Relaxed structures: amorphous B53Si26P11Li10 oxide

A learned potential made each cell by melting and quenching, and DFT then relaxed it at 0 K.

A cell of the glass, with its volume free (B20Li4O62P4Si10), relaxed in r2SCAN+rVV10:
100
Lattice="10.7052 0 0 0 10.7052 0 0 0 10.7052" pbc="T T T"
P 4.641 6.944 0.041
O 5.482 3.211 0.237
Si 1.791 5.963 0.229
Li 5.244 10.054 0.186
B 6.685 3.824 0.318
O 3.409 6.09 0.409
O 2.977 10.176 0.631
O 10.047 8.367 0.678
Li 7.765 0.985 1.045
O 7.935 7.495 1.21
O 5.46 6.808 1.345
O 9.622 0.498 1.431
O 7.141 4.302 1.526
O 6.499 10.429 1.487
B 9.162 7.999 1.604
O 1.156 5.816 1.722
Si 2.669 10.572 2.141
O 2.095 3.7 2.186
Si 6.68 7.406 2.232
O 2.831 1.48 2.325
B 1.839 2.395 2.409
O 1.071 10.265 2.426
P 10.584 0.543 2.559
O 0.518 1.983 2.65
B 1.294 4.752 2.574
B 7.734 4.908 2.564
B 6.762 10.058 2.725
O 9.439 8.181 2.916
O 8.954 4.666 3.061
O 6.488 8.709 3.131
O 7.057 6.068 3.167
O 3.626 9.812 3.161
O 7.38 0.223 3.64
O 0.707 4.69 3.785
O 9.972 0.216 3.926
B 9.3 7.776 4.215
Si 9.937 5.088 4.325
O 6.336 4.228 4.486
B 6.363 5.652 4.545
O 5.08 6.29 4.529
B 3.677 9.867 4.542
O 9.923 6.656 4.648
Si 8.538 0.704 4.652
O 8.77 2.281 4.841
O 8.571 8.526 5.053
O 4.779 10.387 5.145
B 4.146 5.616 5.239
O 2.582 9.427 5.231
B 5.447 3.626 5.357
O 4.221 4.293 5.561
O 7.26 6.124 5.573
O 9.631 4.286 5.674
O 3.064 6.373 5.699
B 9.574 2.906 5.798
O 5.755 2.507 6.008
O 8.383 0.068 6.123
Si 8.018 9.228 6.383
O 6.43 9.012 6.619
O 10.315 2.247 6.689
Si 5.262 10.161 6.704
B 7.001 6.17 6.886
Si 2.444 9.382 6.859
P 2.373 6.394 7.084
O 1.212 5.528 7.236
O 5.69 5.926 7.286
O 1.977 7.867 7.306
O 1.298 10.359 7.328
B 5.959 2.133 7.372
O 5.85 0.698 7.496
O 3.948 9.556 7.459
O 7.399 2.586 7.749
O 8.778 8.667 7.695
O 7.982 6.405 7.821
B 10.671 2.335 8.085
O 3.496 6.092 8.175
B 8.852 7.393 8.169
O 5.089 2.826 8.312
B 4.873 6.026 8.335
O 1.209 3.042 8.372
Li 10.562 4.971 8.416
B 0.918 0.056 8.665
O 10.625 1.077 8.727
O 9.552 3.243 8.773
P 8.123 2.741 9.082
O 9.854 7.105 9.063
O 2.149 0.513 9.333
B 1.853 3.629 9.377
O 0.282 9.633 9.42
O 5.366 6.081 9.64
Si 4.504 2.574 9.764
O 3.078 3.314 9.897
O 7.523 3.951 9.922
O 8.063 1.53 9.978
O 1.256 4.753 10.001
Si 0.055 8.172 9.952
Li 9.637 0.365 10.108
B 3.075 0.326 10.229
O 4.304 0.999 10.195
O 1.409 7.353 10.25
O 4.517 8.335 10.304

A cell of the glass, with its volume free (B20Li4O62P4Si10), relaxed in r2SCAN+rVV10:
100
Lattice="10.6544 0 0 0 10.6544 0 0 0 10.6544" pbc="T T T"
O 4.351 5.951 0.023
B 6.869 8.194 0.031
O 8.907 5.787 0.113
O 6.063 9.306 0.177
B 7.733 1.331 0.28
B 3.791 0.5 0.365
O 4.661 1.552 0.449
O 8.157 8.277 0.47
O 1.972 8.918 0.515
Li 1.195 3.267 0.629
O 0.071 7.513 0.809
B 1.419 7.698 0.855
O 2.735 0.411 1.22
B 1.806 10.037 1.25
O 7.888 3.753 1.407
O 2.253 6.755 1.352
Si 8.822 5.079 1.549
Si 3.814 6.303 1.526
O 7.773 1.401 1.666
O 4.834 7.439 2.119
O 0.759 10.223 2.092
B 7.976 2.663 2.248
O 2.254 3.153 2.193
O 10.246 4.59 2.169
O 3.755 5.013 2.468
O 8.239 6.227 2.555
Li 7.796 10.168 2.596
B 2.59 4.282 2.777
Li 2.501 1.498 2.905
O 9.436 8.639 3.05
Si 0.005 9.691 3.409
O 8.277 2.786 3.537
Si 4.824 8.284 3.514
O 3.315 8.959 3.534
O 6.032 9.41 3.539
Si 8.995 7.175 3.629
Si 0.158 4.827 3.69
O 1.755 4.897 3.74
O 10.066 0.323 4.111
O 10.307 6.337 4.147
O 1.037 8.835 4.32
B 2.373 8.508 4.422
O 7.791 10.619 4.482
O 2.8 0.815 4.637
B 9.168 2.758 4.603
O 10.141 3.732 4.679
B 6.642 9.961 4.716
O 4.948 7.348 4.805
O 7.963 7.455 4.822
B 9.047 0.433 5.183
O 2.625 7.631 5.419
O 9.023 1.834 5.565
Li 0.75 7.243 5.8
B 3.972 7.28 5.881
O 6.05 9.861 5.923
P 2.533 1.115 6.051
O 2.377 2.635 6.31
O 7.504 5.377 6.327
O 3.874 5.86 6.328
O 9.398 10.245 6.325
Si 8.016 6.919 6.355
O 1.301 0.327 6.585
O 5.571 4.081 6.817
O 9.552 6.994 6.783
B 6.949 4.326 6.946
O 3.73 0.72 7.024
O 4.347 8.095 6.999
Si 5.763 8.828 7.123
O 7.015 7.8 7.234
Si 0.071 10.093 7.209
P 4.467 5 7.398
O 0.522 8.56 7.416
B 2.32 3.151 7.7
O 7.624 3.418 7.687
O 1.057 3.797 7.788
B 10.372 7.423 7.901
O 3.396 4.162 8.023
O 0.699 6.275 8.13
B 3.773 1.472 8.205
B 8.879 3.416 8.2
O 9.546 4.59 8.402
O 9.396 2.191 8.542
O 5.233 5.799 8.489
O 5.734 9.615 8.528
O 2.618 2.068 8.629
O 5.004 1.744 8.736
P 0.439 4.864 8.705
O 10.533 0.036 8.751
O 9.604 7.73 9.052
P 9.986 1.204 9.578
B 5.298 6.301 9.791
B 5.252 9.681 9.773
B 5.465 1.799 10.005
O 0.815 4.728 10.123
O 6.382 7.072 10.068
O 4.019 10.207 10.052
O 6.814 1.935 10.163
O 8.734 0.599 10.318
O 0.262 1.787 10.549
Si 9.388 7.333 10.564

A cell of the glass, with its volume free (B20Li4O62P4Si10), relaxed in r2SCAN+rVV10:
100
Lattice="10.6205 0 0 0 10.6205 0 0 0 10.6205" pbc="T T T"
B 6.862 4.022 0.22
O 4.034 1.958 0.385
O 5.909 8.209 0.372
O 4.529 10.335 0.511
O 1.579 0.049 0.618
O 2.427 5.019 0.554
P 7.414 8.574 0.572
Si 4.441 8.784 0.83
B 4.645 0.945 1.062
O 5.664 4.055 1.061
O 8.042 4.144 1.064
O 8.005 7.236 1.145
O 7.662 9.712 1.477
B 1.625 5.335 1.619
O 9.659 2.546 1.778
B 8.364 3.029 1.773
B 5.351 4.996 1.962
O 1.566 6.635 2.012
P 1.419 0.285 2.077
O 6.078 6.157 2.129
B 7.432 6.405 2.106
O 5.41 1.161 2.154
Li 8.867 0.28 2.335
O 0.895 4.407 2.286
O 3.986 8.387 2.304
O 1.495 1.85 2.397
O 7.474 2.241 2.479
B 6.106 2.205 2.695
Si 0.337 2.95 2.668
O 0.11 10.407 2.66
O 4.266 4.825 2.828
O 2.681 10.41 2.882
B 1.115 7.399 3.044
O 8.171 6.019 3.162
B 3.114 9.068 3.322
O 10.422 7.406 3.521
O 5.513 3 3.632
O 1.898 8.319 3.636
B 4.359 3.755 3.685
Li 4.793 7.194 3.897
O 10.429 2.993 4.19
Si 9.184 6.645 4.245
Li 0.154 9.316 4.174
O 3.961 9.03 4.505
O 3.344 3.479 4.567
O 8.755 10.208 4.898
O 6.237 9.159 5.047
B 4.99 9.77 4.986
O 9.751 5.423 5.098
O 8.391 7.692 5.188
O 5.245 6.043 5.345
O 4.756 0.436 5.374
Si 9.749 3.823 5.401
O 0.301 0.223 5.529
B 9.553 0.459 5.647
Si 7.742 9.125 5.628
B 3.533 2.707 5.691
O 8.217 3.416 5.691
B 5.526 1.489 5.832
O 6.853 1.387 5.9
O 4.811 2.609 6.201
O 2.493 2.075 6.296
B 7.91 2.212 6.412
O 0.735 8.717 6.37
B 0.973 10.079 6.436
O 9.127 1.409 6.467
B 5.515 5.642 6.474
O 0.146 3.683 6.664
O 1.051 6.162 7.118
O 7.787 9.352 7.221
O 1.897 10.587 7.277
B 2.432 1.225 7.362
Si 0.621 7.654 7.574
O 5.733 5.18 7.663
O 7.553 2.644 7.849
Si 0.415 4.796 7.772
O 4.066 8.389 7.986
O 7.633 6.435 8.138
O 9.704 7.524 8.061
B 8.979 6.377 8.255
O 9.619 5.191 8.477
O 2.834 1.519 8.632
B 6.752 5.485 8.587
Si 8.49 9.814 8.621
O 10.012 10.143 8.609
O 5.4 1.618 8.71
O 1.629 8.104 8.797
O 1.423 4.258 8.897
O 3.241 6.203 8.913
P 3.174 7.759 8.948
P 6.919 1.86 8.975
O 7.539 0.481 9.147
O 3.946 3.814 9.293
Si 4.039 2.218 9.424
Li 0.976 10.375 9.519
Si 2.746 4.824 9.624
O 6.797 4.979 9.8
O 8.021 8.706 9.792
O 6.989 2.596 10.293
O 3.374 8.086 10.447

A cell of the glass, with its volume free (B20Li3O62P5Si9), relaxed in r2SCAN+rVV10:
99
Lattice="10.885 0 0 0 10.885 0 0 0 10.885" pbc="T T T"
P 4.751 7.418 0.078
Li 7.741 6.971 0.27
O 0.166 3.791 0.363
O 3.976 1.518 0.524
O 7.149 0.688 0.583
O 6.064 7.772 0.64
Si 0.003 5.406 0.714
O 9.443 0.506 0.944
B 8.267 1.221 1.109
O 3.56 7.636 1.071
O 0.992 1.654 1.223
O 3.525 10.237 1.342
B 4.079 0.602 1.509
O 9.429 5.603 1.473
Si 10.764 0.641 1.816
O 8.374 2.39 1.804
O 1.145 5.666 1.859
O 0.525 10.073 2.055
Si 3.515 8.852 2.185
B 7.512 3.111 2.606
O 4.68 0.875 2.696
O 6.218 2.706 2.756
B 1.039 5.079 3.107
Si 9.258 5.206 3.06
O 2.173 8.787 3.111
B 5.826 1.454 3.15
O 7.999 4.216 3.227
O 4.783 8.708 3.163
B 1.164 9.651 3.184
O 10.396 1.188 3.338
O 10.697 4.569 3.514
O 3.74 6.612 3.841
O 2.114 4.901 3.903
O 9.011 6.557 3.906
O 6.642 0.786 4.026
B 3.366 5.351 4.196
O 6.247 6.976 4.253
P 4.934 7.588 4.302
O 0.771 10.215 4.425
P 10.694 0.513 4.688
O 4.24 4.554 4.897
B 6.264 10.698 4.946
O 9.333 8.651 5.098
O 9.388 0.078 5.329
O 2.83 2.687 5.299
B 8.588 9.759 5.274
O 5.01 10.584 5.35
P 9.196 7.067 5.39
O 7.275 9.851 5.389
O 0.447 1.551 5.57
B 3.97 3.414 5.589
O 4.381 8.234 5.565
O 10.656 6.68 5.698
B 4.361 9.589 6.198
Si 1.644 2.392 6.35
O 8.167 6.739 6.36
O 2.961 10.014 6.378
O 4.765 3.061 6.663
O 0.946 3.761 6.874
O 1.65 6.066 7.068
B 0.361 6.74 7.1
B 1.833 4.789 7.312
O 0.632 8.119 7.432
O 2.203 1.46 7.519
O 5.05 9.47 7.471
Si 2.257 10.71 7.622
Li 9.874 4.178 7.657
O 9.103 2.475 7.769
O 0.646 10.423 7.758
B 0.008 9.184 7.869
O 2.947 4.333 7.966
O 10.349 6.064 7.978
Si 4.376 3.634 8.128
Li 10.075 0.862 8.367
O 9.634 9.338 8.423
O 5.461 4.713 8.632
B 8.206 2.216 8.688
O 7.859 0.86 8.935
Si 4.526 9.651 8.949
O 3.054 10.359 8.999
O 4.353 2.498 9.296
B 9.89 6.211 9.294
B 8.85 8.639 9.313
O 9.171 4.903 9.522
O 7.59 3.13 9.567
O 8.952 7.328 9.628
O 0.181 1.769 9.734
O 4.359 8.185 9.683
B 7.951 4.431 9.768
B 5.706 5.287 9.823
O 5.563 10.524 9.814
O 7.903 9.364 10.013
Si 7.132 10.791 10.012
O 6.967 5.282 10.343
O 0.107 6.293 10.3
B 3.57 2.249 10.368
O 2.329 2.915 10.446
O 4.666 5.918 10.524
P 0.874 2.52 10.778

A cell of the glass, with its volume free (B20Li4O62P4Si10), relaxed in r2SCAN+rVV10:
100
Lattice="11.4165 0 0 0 11.4165 0 0 0 11.4165" pbc="T T T"
O 7.739 2.434 0.24
Si 2.988 6.012 0.35
O 5.416 1.961 0.598
O 3.054 11.023 0.633
P 4.425 10.399 0.764
B 0.985 4.35 1.1
O 4.258 6.548 1.161
O 2.093 5.073 1.353
O 1.276 1.669 1.612
B 5.699 1.17 1.693
O 4.272 9.132 1.717
O 5.253 11.322 1.828
Li 8.887 2.355 1.897
Li 1.729 11.252 1.943
O 0.211 3.861 2.137
Si 4.716 7.669 2.232
O 6.32 7.499 2.475
P 0.419 2.362 2.625
O 6.513 1.668 2.688
O 10.482 1.786 2.916
B 6.548 2.941 3.171
O 7.825 3.45 3.289
O 8.071 6.076 3.25
O 0.56 10.629 3.318
O 5.448 3.723 3.463
B 6.94 6.839 3.489
O 3.991 1.871 3.623
O 3.966 7.383 3.63
O 3.034 11.179 3.647
Li 10.458 0.081 3.783
B 4.211 3.194 3.79
O 1.247 2.591 3.957
Si 8.353 4.745 4.134
B 3.913 0.635 4.178
O 3.204 4.01 4.234
O 2.244 8.79 4.323
Si 1.773 10.337 4.275
B 1.861 3.787 4.372
O 9.898 4.438 4.446
B 3.463 8.245 4.559
O 6.412 6.857 4.762
O 1.097 4.745 4.951
O 4.667 0.248 5.258
Si 11.007 5.054 5.448
O 7.482 4.861 5.516
O 10.711 6.633 5.51
O 4.23 8.616 5.637
O 6.166 2.076 5.68
B 6.578 5.895 5.714
O 11.046 9.164 5.74
O 1.559 10.905 5.814
O 10.443 0.277 5.854
B 5.658 0.835 5.963
O 8.46 2.13 6.239
Si 0.099 10.566 6.408
Si 11.3 7.755 6.488
O 7.564 9.544 6.492
B 7.174 2.495 6.559
O 1.484 7.476 6.691
O 5.84 5.958 6.84
Si 9.659 1.27 6.898
O 10.828 4.569 6.972
B 4.347 8.613 6.974
O 6.2 0.202 7.066
O 10.826 2.247 7.416
P 6.625 10.132 7.442
O 6.768 3.128 7.693
O 5.289 9.367 7.65
B 10.873 3.534 7.831
B 2.274 7.418 7.8
O 3.559 7.87 7.811
B 5.234 5.514 7.938
O 9.111 0.293 8.014
O 10.621 7.889 7.964
O 0.164 10.339 8.016
O 3.985 4.871 8.095
O 7.159 10.345 8.9
B 7.131 2.891 8.999
O 1.789 6.955 8.991
Si 10.938 9.148 8.96
O 10.992 3.843 9.159
O 8.417 2.643 9.329
O 5.555 5.752 9.286
Si 8.626 10.952 9.347
B 4.268 5.197 9.44
O 9.61 9.706 9.668
O 6.12 2.82 9.938
O 0.885 1.873 10.122
B 1.465 7.632 10.135
O 0.582 8.681 10.101
P 11.349 2.961 10.397
O 3.487 5.095 10.525
O 8.665 0.577 10.558
B 8.714 2.026 10.613
O 5.22 10.128 10.987
O 10.045 2.547 11.115
B 6.432 2.429 11.219
O 0.592 4.117 11.234
Li 2.167 1.112 11.282
O 2.011 7.229 11.318

A cell of the glass, with its volume free (B20Li4O62P4Si10), relaxed in r2SCAN+rVV10:
100
Lattice="10.6628 0 0 0 10.6628 0 0 0 10.6628" pbc="T T T"
P 0.844 6.221 0.045
O 5.953 0.332 0.194
O 10.057 5.634 0.158
O 6.522 8.463 0.207
Si 7.236 9.94 0.248
O 3.839 1.539 0.499
O 3.749 9.685 0.453
B 8.983 6.423 0.554
B 6.478 5.675 0.731
Si 2.2 1.802 0.767
O 7.826 5.776 0.771
O 9.177 7.746 0.763
O 2.122 3.321 1.244
O 5.628 6.584 1.332
B 5.86 7.953 1.298
O 1.495 6.269 1.377
O 0.048 9.745 1.539
Li 3.458 6.23 1.573
O 8.095 9.94 1.65
O 1.686 0.774 1.882
Si 9.347 8.914 1.866
B 0.597 0.073 2.307
O 5.504 8.75 2.331
B 2.092 3.95 2.468
O 6.223 4.403 2.662
O 3.266 4.485 2.883
O 0.931 3.925 3.182
O 3.454 8.019 3.275
O 9.412 8.098 3.285
B 4.537 8.881 3.292
O 0.023 0.36 3.515
O 7.361 2.355 3.62
B 6.735 3.527 3.633
O 6.982 6.639 3.832
B 10.457 7.315 3.781
P 6.068 5.497 3.885
O 0.958 7.944 3.992
O 10.134 6.003 4.126
O 9.3 3.506 4.193
O 4.651 5.841 4.217
O 4.697 9.873 4.206
B 3.388 4.953 4.27
B 8.512 2.434 4.44
Si 10.637 4.441 4.361
Si 2.443 7.465 4.442
O 2.333 5.872 4.549
O 2.261 10.553 4.747
O 6.557 4.293 4.81
O 4.179 1.701 4.852
Li 8.415 6.808 4.913
Si 0.751 0.378 4.976
Si 3.802 0.151 5.192
O 3.535 3.949 5.248
O 8.699 1.478 5.384
O 0.779 1.879 5.541
B 4.249 2.862 5.587
O 0.466 4.195 5.889
O 2.888 8.051 5.873
O 10.617 9.949 5.866
O 9.287 7.977 6.249
B 9.455 9.361 6.206
B 8.016 0.719 6.31
B 0.717 2.944 6.406
O 8.323 10.066 6.489
O 5.056 2.921 6.705
O 4.049 10.533 6.735
O 8.384 5.939 6.788
O 7.662 3.693 6.997
O 7.026 1.2 7.104
B 9.092 7.045 7.266
Si 6.451 2.662 7.415
Si 2.492 7.83 7.421
B 7.78 4.941 7.51
O 0.917 7.827 7.622
O 0.869 2.768 7.74
O 2.007 0.36 7.908
O 3.027 6.321 7.86
B 3.328 10.384 7.955
O 3.196 8.957 8.345
O 9.543 7.119 8.517
Si 0.935 1.355 8.563
O 10.005 0.931 8.7
O 7.212 5.219 8.738
B 0.041 7.994 8.745
O 4.243 0.382 9.015
O 6.249 3.002 9.021
O 10.313 9.336 8.954
O 3.709 4.244 9.077
B 9.509 10.377 9.14
P 3.074 5.565 9.227
B 6.51 4.284 9.452
O 1.516 5.26 9.65
O 8.238 10.309 9.713
O 0.813 7.602 10.021
O 1.398 1.66 10.077
Li 2.84 8.371 10.195
Li 4.583 3.18 10.275
O 3.565 6.535 10.272
P 4.42 0.192 10.515
O 5.962 4.622 10.661
